Relaxed structures from a DFT study of an O dangling bond (backed by one Si) near the interface of amorphous SiO2 on monolayer MoS2

They can include metastable forms and reference structures, such as a clean host or a free molecule. Learned potentials proposed many of the starting structures, and made any amorphous part.

A periodic cell (H15Mo32O172S64Si82, charge +1), relaxed in HSE06+D3(BJ):
365
Lattice="12.6898 10.9897 0 -12.6898 10.9897 0 0 0 22.2049" pbc="T T T"
S 0.41 1.658 1.695
S -4.368 4.398 1.74
S -1.174 4.414 1.698
S 2.013 4.429 1.722
S -5.934 7.142 1.712
S -2.748 7.161 1.708
S 0.439 7.168 1.746
S -10.681 9.895 1.713
S -7.514 9.905 1.687
S -4.331 9.9 1.675
S -1.142 9.9 1.718
S 0.46 12.642 1.748
S 9.907 12.637 1.733
S -9.101 12.672 1.694
S -5.928 12.677 1.683
S -2.733 12.658 1.686
S -7.51 15.432 1.747
S -4.34 15.42 1.725
S -1.143 15.405 1.715
S 0.428 18.132 1.742
S 3.597 18.132 1.736
S -1.172 20.88 1.727
S 3.6 7.172 1.802
S 6.762 7.177 1.805
S 2.032 9.902 1.809
S 8.331 9.89 1.797
S 3.62 12.64 1.835
S 6.729 12.638 1.824
S 2.036 15.392 1.761
S 5.176 15.378 1.784
S -2.751 18.155 1.753
S 5.183 9.908 1.924
Mo -2.754 3.5 3.25
Mo 0.418 3.492 3.231
Mo -1.17 6.243 3.244
Mo -9.087 8.994 3.248
Mo -5.919 8.996 3.221
Mo -2.753 8.995 3.234
Mo -10.68 11.74 3.229
Mo -7.509 11.745 3.217
Mo -4.342 11.739 3.203
Mo -1.167 11.735 3.249
Mo -2.745 14.484 3.235
Mo 3.59 3.493 3.259
Mo 2.003 6.228 3.299
Mo 5.182 6.236 3.33
Mo -4.337 6.25 3.25
Mo 0.41 8.992 3.298
Mo 9.954 8.989 3.297
Mo 2.01 11.735 3.338
Mo 8.348 11.734 3.316
Mo 11.525 11.734 3.25
Mo -5.92 14.483 3.256
Mo 0.429 14.484 3.272
Mo 3.591 14.489 3.34
Mo 6.77 14.489 3.328
Mo -4.328 17.222 3.297
Mo -1.158 17.227 3.268
Mo 2.013 17.231 3.287
Mo 5.186 17.236 3.283
Mo 0.427 19.977 3.261
Mo 3.556 8.957 3.391
Mo 6.809 8.957 3.398
Mo 5.177 11.77 3.43
S -7.489 9.929 4.75
S -2.78 12.65 4.746
S 0.431 1.663 4.759
S -4.305 4.441 4.814
S -1.159 4.412 4.764
S 1.99 4.373 4.802
S 0.389 7.139 4.818
S -5.908 7.189 4.79
S -2.754 7.17 4.77
S -10.669 9.92 4.782
S -4.342 9.922 4.753
S -1.202 9.913 4.796
S -9.092 12.639 4.774
S -5.919 12.635 4.764
S 0.386 12.659 4.809
S 9.955 12.674 4.788
S -7.508 15.359 4.819
S -4.32 15.366 4.801
S -1.17 15.392 4.785
S 1.983 15.417 4.84
S -2.726 18.131 4.813
S 0.422 18.153 4.813
S 3.603 18.171 4.808
S -1.136 20.905 4.804
S 3.568 7.094 4.882
S 6.798 7.092 4.886
S 1.948 9.904 4.885
S 5.173 9.854 4.868
S 8.422 9.916 4.869
S 3.551 12.689 4.914
S 6.816 12.688 4.902
S 5.188 15.434 4.857
O 5.017 9.684 6.435
O 11.439 11.982 7.228
H -0.719 6.442 7.343
O -1.37 11.993 7.256
H -8.215 8.118 7.414
H 10.639 11.497 7.428
H -0.636 17.423 7.403
H -2.161 11.491 7.454
H -2.529 7.89 7.614
O 9.561 8.518 7.582
O -3.111 8.665 7.582
O -8.232 9.058 7.589
O -1.677 3.628 7.722
H -2.518 18.755 7.652
O -1.574 6.314 7.76
O -1.751 14.628 7.787
O -1.504 17.308 7.796
O 0.749 2.519 7.941
O -5.574 9.421 7.933
O 7.21 9.511 7.915
Si 5.656 9.87 7.977
O 0.657 13.491 7.951
Si -0.863 2.29 8.102
Si -0.956 13.271 8.142
O 5.32 11.377 8.406
Si -7.065 9.706 8.5
Si -1.781 4.96 8.648
O -7.398 11.281 8.602
Si -4.306 8.712 8.66
Si 8.399 8.688 8.671
Si -1.776 15.973 8.697
O 3.132 12.811 8.777
O -9.479 12.879 8.845
O 4.939 8.849 8.988
Si 1.667 2.074 9.214
O -3.275 5.034 9.237
O -4.683 7.24 9.203
Si 1.597 13.026 9.197
O 7.881 7.287 9.282
Si 4.618 12.494 9.345
O 5.563 13.785 9.315
O -3.263 16.149 9.277
Si -8.047 12.456 9.486
O -7.038 13.706 9.489
O -5.958 15.993 9.547
O 6.704 16.02 9.468
O -1.162 1.985 9.677
O -0.589 4.857 9.73
O -11.639 11.634 9.737
O 0.97 11.602 9.72
O -1.227 12.958 9.721
Si -4.598 5.772 9.821
O -0.589 15.824 9.777
O -3.893 9.587 9.944
O 8.865 9.581 9.915
Si -4.613 16.804 9.892
O -7.041 9.062 9.978
O 4.147 4.707 10.223
Si 5.613 15.113 10.232
O 4.134 15.741 10.234
O 11.323 10.446 10.294
Si -7.054 15.091 10.311
Si -0.418 0.757 10.432
O 1.416 3.18 10.384
O 1.768 5.755 10.397
O -1.448 10.439 10.398
O 1.417 14.14 10.371
Si -0.479 11.726 10.468
O 1.761 16.73 10.451
Si 4.578 8.638 10.56
O 3.877 18.251 10.644
Si 0.68 4.589 10.686
O 3.917 7.212 10.714
Si 0.69 15.547 10.718
Si 9.82 10.382 10.9
O 4.546 12.09 10.903
Si 3.26 5.794 11.008
O 3.503 9.753 11.014
Si -2.971 10.378 10.968
O 9.22 11.889 11.035
O -8.23 12.096 11.049
Si 3.261 16.831 11.031
Si -8.064 8.582 11.113
O -3.552 11.894 11.1
O -4.531 5.68 11.433
O -9.191 9.713 11.355
O 5.88 8.769 11.54
O -4.494 16.712 11.504
O 5.938 14.897 11.805
Si 3.843 11.054 11.922
O -6.767 14.985 11.906
O -0.163 1.089 11.992
O -2.081 5.606 11.983
O -0.135 12.069 12.009
O -2.038 16.587 12.046
Si -8.888 11.102 12.128
O -3.457 3.286 12.155
O -3.462 14.287 12.205
O 0.263 4.702 12.257
Si 8.719 12.752 12.31
O 0.294 15.642 12.296
Si -3.479 4.899 12.367
O -2.991 9.698 12.441
O 9.848 9.704 12.372
O 7.099 12.718 12.372
Si -4.012 12.774 12.38
Si -3.448 15.901 12.426
O -7.181 8.364 12.452
O 0.875 9.682 12.465
O 2.502 11.723 12.498
O -5.627 12.791 12.475
O 0.813 20.69 12.525
O 3.192 5.514 12.606
O 3.262 16.619 12.642
O -0.169 7.288 12.723
O -10.254 11.763 12.658
Si 0.995 11.259 12.831
O -0.102 18.238 12.801
Si -0.761 5.797 12.886
Si -11.774 11.281 12.888
Si -0.707 16.75 12.943
Si 6.155 13.859 13.014
Si 5.986 9.4 13.051
O 4.872 10.584 13.081
Si -6.546 13.95 13.12
O -7.855 10.728 13.318
Si 0.774 8.385 13.417
O 7.455 9.945 13.377
Si 0.777 19.395 13.485
O 2.255 7.755 13.619
Si -6.858 9.479 13.59
O -5.341 9.984 13.553
Si 9.011 10.294 13.638
O 9.219 11.914 13.62
Si -3.774 10.311 13.735
O -3.516 11.926 13.686
O 4.767 13.316 13.652
O 2.292 18.841 13.691
O -7.932 13.422 13.765
O -3.742 5.181 13.921
Si 2.8 6.272 13.979
O -3.688 16.171 13.987
Si 2.889 17.372 14.025
O 5.65 8.307 14.179
O 6.952 14.496 14.279
O 0.527 0.517 14.425
O -1.22 5.638 14.433
O 0.691 11.479 14.388
O -5.738 14.59 14.378
O -1.152 16.562 14.49
O 1.615 5.551 14.836
O 0.191 8.915 14.842
O 4.127 6.352 14.904
O 1.724 16.614 14.879
O 4.241 17.488 14.917
O 0.17 19.913 14.907
O -7.123 8.806 15.019
O 9.567 9.652 14.992
Si -2.715 5.657 15.066
O -3.229 9.665 15.09
Si -2.644 16.62 15.128
Si 4.165 13.419 15.159
O 2.965 14.466 15.165
O 2.901 3.448 15.276
Si -8.514 13.491 15.278
O -3.318 7.079 15.522
Si 4.994 7.592 15.46
Si 0.405 10.366 15.526
O -3.191 18.068 15.568
Si 0.4 21.373 15.579
O 3.613 11.995 15.665
O -8.96 12.04 15.808
Si -7.791 7.615 15.876
Si 6.869 14.25 15.879
Si 1.934 15.414 15.949
Si 1.847 4.427 15.982
Si -5.821 14.328 15.975
Si -3.35 8.526 16.221
Si 9.421 8.565 16.171
O 5.307 13.955 16.184
O -2.681 4.629 16.308
O 4.026 8.617 16.262
O 7.733 12.946 16.328
O -7.394 14.104 16.288
O -10.909 10.351 16.403
O -0.853 10.867 16.357
O -5.008 12.976 16.383
O 0.644 14.523 16.401
O -2.632 15.604 16.379
O 0.579 3.532 16.484
O 6.125 7.112 16.53
O 1.696 10.338 16.487
O 11.917 10.876 16.524
O 7.448 15.493 16.749
O -8.949 8.279 16.789
O -6.647 7.051 16.893
O 7.995 8.871 16.903
Si 2.765 11.462 16.931
O -5.182 15.526 16.871
Si -9.898 11.461 16.983
O -4.719 8.794 17.071
O -2.047 8.535 17.16
O -2.041 19.613 17.2
O 2.455 5.122 17.317
O 2.551 16.024 17.322
Si -3.778 4.514 17.491
O -2.989 11.682 17.504
O 9.724 11.73 17.548
Si -3.703 15.462 17.584
Si 6.821 8.047 17.676
Si -1.424 11.433 17.748
O -10.72 12.643 17.708
O 2.011 12.673 17.678
Si 4.039 9.099 17.813
Si -4.237 12.648 17.782
Si 8.459 12.687 17.764
Si 0.713 13.653 17.791
Si 0.706 2.665 17.872
Si -5.9 8.067 17.936
O 3.768 10.693 17.934
Si 11.272 11.465 17.868
O -8.963 10.69 18.044
O -0.614 12.794 18.103
Si -8.736 9.093 18.172
O -0.624 1.837 18.251
O 5.588 8.911 18.311
O -3.626 14.044 18.345
O 9.016 14.116 18.308
O -3.492 5.731 18.483
O -7.133 8.974 18.534
O 2.885 8.313 18.625
Si -1.406 8.694 18.632
H 6.854 11.375 18.645
O -3.354 16.602 18.647
O 0.104 8.106 18.652
H -5.854 11.351 18.674
O 0.071 19.145 18.747
Si -1.441 19.726 18.696
Si 2.204 4.897 18.916
O 7.546 7.376 18.944
O -1.286 10.299 18.909
O -5.246 12.057 18.892
O 7.425 12.112 18.862
Si 2.178 15.859 18.905
O 1.09 3.709 19.048
O 11.348 10.331 19.033
O 1.029 14.698 18.986
O -5.153 7.487 19.242
O 2.826 19.518 19.182
H 4.105 3.802 19.332
Si 1.526 7.838 19.397
H 4.019 14.733 19.474
O 1.609 17.219 19.524
O 1.653 6.24 19.597
Si -3.692 6.865 19.615
O -2.45 7.919 19.613
Si -3.736 17.857 19.584
Si 1.415 18.814 19.614
O -2.518 18.933 19.623
O 3.585 4.53 19.671
O 3.497 15.481 19.761
O 1.406 8.612 20.812
O -3.719 6.254 21.104
O -3.965 17.44 21.124
O 1.086 19.304 21.116
H -4.395 5.614 21.324
H -4.635 16.787 21.32
H 2.181 8.698 21.366
H 1.768 19.761 21.61

A periodic cell (H15Mo32O172S64Si82, net moment 1 μB), relaxed in HSE06+D3(BJ):
365
Lattice="12.6898 10.9897 0 -12.6898 10.9897 0 0 0 22.2049" pbc="T T T"
S 4.429 15.996 1.448
S 3.355 17.851 1.532
S -4.208 4.273 1.647
S -2.602 7.038 1.646
S -7.513 9.668 1.645
S -4.307 9.727 1.621
S -5.963 12.499 1.639
S -2.777 12.504 1.64
S 0.444 1.491 1.652
S -1.073 4.283 1.651
S 2.05 4.301 1.684
S -5.786 6.927 1.662
S 0.518 7.074 1.706
S -10.668 9.662 1.677
S -1.11 9.772 1.67
S 8.297 9.784 1.741
S -9.105 12.49 1.65
S 0.41 12.499 1.692
S 9.94 12.497 1.694
S -7.538 15.299 1.703
S -4.433 15.288 1.676
S -1.319 15.277 1.657
S 1.712 15.251 1.689
S -2.863 18.044 1.709
S 0.236 18.007 1.654
S -1.211 20.74 1.681
S 3.613 7.094 1.763
S 6.707 7.084 1.762
S 2.067 9.859 1.773
S 6.744 12.602 1.761
S 3.649 12.723 1.808
S 5.175 9.874 1.874
Mo -4.362 11.564 3.148
Mo 0.48 3.34 3.191
Mo 3.595 3.333 3.216
Mo -2.637 3.367 3.203
Mo -4.136 6.111 3.197
Mo -1.061 6.123 3.207
Mo -9.077 8.707 3.181
Mo -5.889 8.822 3.159
Mo -2.698 8.851 3.187
Mo -10.668 11.539 3.18
Mo -7.53 11.539 3.165
Mo -1.19 11.591 3.204
Mo 11.546 11.581 3.201
Mo -5.975 14.325 3.21
Mo -2.861 14.339 3.189
Mo 0.221 14.327 3.22
Mo 5.772 16.449 3.238
Mo 1.724 17.049 3.222
Mo -1.304 17.104 3.223
Mo 0.366 19.804 3.209
Mo 2.049 6.119 3.263
Mo 5.159 6.123 3.289
Mo 0.457 8.905 3.259
Mo 9.894 8.871 3.256
Mo 8.35 11.61 3.262
Mo 2.022 11.712 3.284
Mo 6.978 14.454 3.27
Mo 3.371 14.65 3.268
Mo -4.414 17.1 3.256
Mo 3.577 8.9 3.35
Mo 6.773 8.88 3.352
Mo 5.195 11.744 3.39
S 0.468 1.488 4.714
S -1.061 4.277 4.73
S -5.767 6.978 4.723
S -2.626 7.051 4.742
S -10.65 9.677 4.709
S -7.494 9.678 4.663
S -4.33 9.748 4.695
S -9.094 12.45 4.721
S -5.953 12.451 4.706
S -2.832 12.489 4.694
S 9.977 12.525 4.714
S -1.34 15.26 4.748
S 2.03 4.241 4.762
S -4.15 4.324 4.802
S 0.465 7.048 4.787
S 3.585 7.02 4.845
S 6.743 7.005 4.846
S -1.177 9.787 4.76
S 5.17 9.846 4.838
S 8.385 9.816 4.833
S 1.982 9.872 4.834
S 0.344 12.518 4.767
S 3.568 12.785 4.829
S -7.534 15.222 4.777
S -4.415 15.229 4.761
S 1.674 15.278 4.784
S -2.836 18.017 4.78
S 0.244 18.022 4.786
S -1.166 20.766 4.76
S 6.839 12.66 4.866
S 3.348 17.894 4.889
S 4.423 16.05 5.041
O 5.004 9.643 6.423
H -8.264 9.194 6.75
H 10.647 12.142 6.676
H -0.725 6.501 7.269
H -2.307 11.788 7.287
O -1.413 12.128 7.262
O 11.351 12.077 7.329
H -0.644 17.509 7.356
O 9.438 8.463 7.493
H -2.524 7.934 7.605
O -3.121 8.697 7.563
H -2.579 18.762 7.608
O -1.66 3.733 7.746
O -8.177 9.009 7.688
O -1.546 6.414 7.761
O -1.778 14.751 7.83
O -1.486 17.419 7.808
O 7.179 9.598 7.938
Si 5.616 9.921 7.949
O 0.762 2.595 7.957
O -5.542 9.547 7.954
O 0.632 13.593 7.951
Si -0.857 2.387 8.127
Si -0.98 13.39 8.155
O 5.258 11.434 8.356
Si -7.041 9.792 8.515
Si 8.377 8.759 8.649
O -7.368 11.377 8.608
Si -1.759 5.07 8.657
Si -4.296 8.779 8.654
Si -1.773 16.103 8.725
O 3.116 12.92 8.761
O -9.453 12.98 8.853
O 4.908 8.917 8.99
Si 1.691 2.173 9.226
O -4.72 7.322 9.208
Si 1.586 13.13 9.188
O -3.25 5.155 9.252
Si 4.599 12.56 9.311
O 5.56 13.84 9.305
O -3.252 16.31 9.316
O 7.833 7.411 9.367
Si -8.026 12.541 9.494
O -7.011 13.788 9.517
O 6.728 16.062 9.465
O -5.942 16.08 9.583
O -1.104 2.105 9.719
O -0.567 4.973 9.741
O 0.969 11.704 9.717
O -1.229 13.063 9.738
Si -4.599 5.855 9.821
O 8.96 9.669 9.828
O -11.595 11.736 9.777
O -0.584 15.943 9.802
Si -4.618 16.922 9.939
O -7.034 9.174 10.001
O -3.85 9.626 9.951
O 4.157 4.777 10.241
Si 5.622 15.168 10.221
O 4.147 15.807 10.242
O 11.378 10.551 10.34
Si -7.04 15.172 10.335
O 1.45 3.293 10.388
O 1.79 5.864 10.415
O -1.433 10.533 10.405
O 1.41 14.238 10.37
Si -0.378 0.866 10.466
Si -0.476 11.826 10.469
O 1.781 16.821 10.469
Si 4.588 8.714 10.566
Si 0.7 4.694 10.691
Si 0.699 15.649 10.73
O 3.912 18.32 10.67
O 3.974 7.273 10.768
Si 9.848 10.472 10.862
O 4.528 12.142 10.868
Si 3.28 5.868 11.03
O 3.492 9.803 11.039
Si -2.956 10.449 10.966
O 9.221 11.969 11.009
Si 3.285 16.904 11.04
Si -8.046 8.661 11.125
O -3.566 11.957 11.098
O -8.222 12.167 11.053
O -4.535 5.764 11.437
O -9.182 9.78 11.386
O 5.902 8.886 11.525
O -4.496 16.798 11.55
O 5.951 14.955 11.796
Si 3.838 11.126 11.911
O -6.763 15.065 11.934
O -0.124 1.198 12.028
O -2.082 5.676 11.984
O -0.128 12.16 12.013
O -3.465 3.362 12.147
Si -8.868 11.177 12.14
O -2.035 16.663 12.073
O -3.462 14.36 12.194
O 0.275 4.799 12.262
O 9.821 9.77 12.328
Si 8.725 12.823 12.291
O 0.307 15.737 12.311
Si -3.484 4.975 12.364
O -2.966 9.779 12.447
Si -4.011 12.846 12.376
O 7.106 12.778 12.375
Si -3.443 15.969 12.447
O -7.156 8.443 12.463
O 0.874 9.764 12.467
O 2.505 11.802 12.497
O -5.625 12.866 12.492
O 3.19 5.568 12.624
O 0.826 20.78 12.55
O -0.187 7.378 12.722
O -10.223 11.841 12.69
O 3.278 16.687 12.654
Si 0.997 11.342 12.831
O -0.108 18.33 12.822
Si -0.765 5.881 12.885
Si -11.746 11.371 12.915
Si 5.988 9.496 13.043
Si 6.165 13.926 13.011
Si -0.701 16.836 12.962
O 4.876 10.681 13.075
Si -6.542 14.024 13.141
O -7.823 10.812 13.325
Si 0.769 8.464 13.414
O 7.454 10.028 13.401
Si 0.785 19.48 13.5
O 2.243 7.818 13.612
Si -6.834 9.559 13.596
O -5.316 10.059 13.563
Si 9.02 10.365 13.611
O 9.241 11.983 13.596
Si -3.75 10.392 13.736
O -3.5 12.008 13.684
O 4.773 13.395 13.651
O 2.296 18.913 13.697
O -7.928 13.497 13.789
O -3.739 5.253 13.922
Si 2.793 6.34 13.986
O -3.669 16.204 14.016
Si 2.899 17.446 14.031
O 5.629 8.387 14.15
O 6.961 14.568 14.276
O -1.221 5.722 14.433
O 0.695 11.558 14.39
O -5.734 14.66 14.4
O 0.56 0.602 14.455
O -1.139 16.643 14.511
O 0.197 8.993 14.844
O 1.613 5.625 14.857
O 4.12 6.431 14.909
O 1.738 16.69 14.893
O 4.249 17.574 14.927
O 0.187 19.996 14.927
O -7.108 8.89 15.027
O 9.596 9.716 14.956
Si -2.716 5.74 15.065
O -3.204 9.753 15.094
Si -2.632 16.689 15.148
Si 4.176 13.495 15.158
O 2.97 14.536 15.169
O 2.914 3.534 15.305
Si -8.51 13.564 15.301
Si 4.99 7.678 15.442
O -3.323 7.165 15.509
Si 0.413 10.444 15.527
O -3.196 18.139 15.562
Si 0.404 21.455 15.601
O 3.627 12.07 15.667
O -8.973 12.116 15.828
Si -7.785 7.704 15.881
Si 6.879 14.33 15.877
Si 1.851 4.506 16.007
Si -5.811 14.392 15.996
Si 1.945 15.486 15.959
Si 9.425 8.646 16.145
Si -3.345 8.609 16.217
O 5.316 14.034 16.181
O -2.678 4.723 16.315
O 4.028 8.702 16.252
O 7.744 13.027 16.329
O -7.383 14.163 16.312
O -0.841 10.941 16.363
O -4.997 13.039 16.397
O 0.651 14.6 16.411
O -2.615 15.691 16.413
O 0.582 3.608 16.501
O 6.133 7.199 16.499
O -10.925 10.437 16.458
O 1.707 10.415 16.484
O 11.9 10.962 16.519
O -5.236 4.585 16.748
O -8.944 8.376 16.789
O -6.646 7.139 16.903
O 7.994 8.97 16.86
Si 2.775 11.539 16.93
O -5.169 15.589 16.891
Si -9.903 11.548 17.015
O -4.718 8.884 17.057
O -2.046 8.605 17.161
O -2.048 19.693 17.187
O 2.449 5.203 17.344
O 2.568 16.086 17.334
Si -3.776 4.602 17.5
O -2.977 11.744 17.516
Si 6.83 8.138 17.639
O 9.719 11.804 17.569
Si -3.692 15.528 17.61
O 1.979 1.749 17.743
O 2.021 12.748 17.678
Si 4.044 9.176 17.806
Si -1.411 11.498 17.758
Si -4.224 12.711 17.795
Si 8.46 12.774 17.772
Si 0.721 13.725 17.8
Si 0.703 2.747 17.894
Si -5.896 8.165 17.934
O 3.775 10.769 17.935
Si 11.269 11.54 17.875
O -8.964 10.776 18.071
O -0.602 12.862 18.113
Si -8.735 9.178 18.181
O -0.622 1.908 18.262
O -3.663 3.211 18.306
O 5.597 8.989 18.292
O -3.608 14.104 18.356
O -3.488 5.82 18.489
O -7.13 9.068 18.534
O 0.113 8.166 18.63
O 2.893 8.385 18.616
Si -1.398 8.754 18.631
H -5.853 11.423 18.687
H 6.844 11.471 18.651
O -3.354 16.656 18.688
O 0.081 19.213 18.696
Si -1.432 19.793 18.677
Si 2.197 4.977 18.943
O 7.566 7.463 18.895
O -1.271 10.359 18.912
O -5.233 12.119 18.905
O 7.415 12.21 18.863
Si 2.186 15.931 18.917
O 11.357 10.395 19.027
O 1.04 14.766 18.996
O 1.071 3.799 19.068
O -5.145 7.605 19.244
O -9.861 8.595 19.184
H 4.042 3.807 19.422
Si 1.531 7.922 19.394
H 4.016 14.805 19.542
O 1.608 17.294 19.518
O 1.668 6.329 19.623
Si -3.705 6.944 19.627
O -2.437 7.977 19.614
Si -3.739 17.943 19.579
Si 1.406 18.89 19.597
O -2.495 18.989 19.608
O 3.571 4.591 19.702
O 3.496 15.569 19.788
O 1.383 8.728 20.784
O -3.812 6.272 21.078
O -4.026 17.578 21.119
O 1.012 19.396 21.072
H -4.847 17.138 21.337
H 2.117 8.804 21.392
H -4.553 6.488 21.65
H 1.683 19.72 21.675
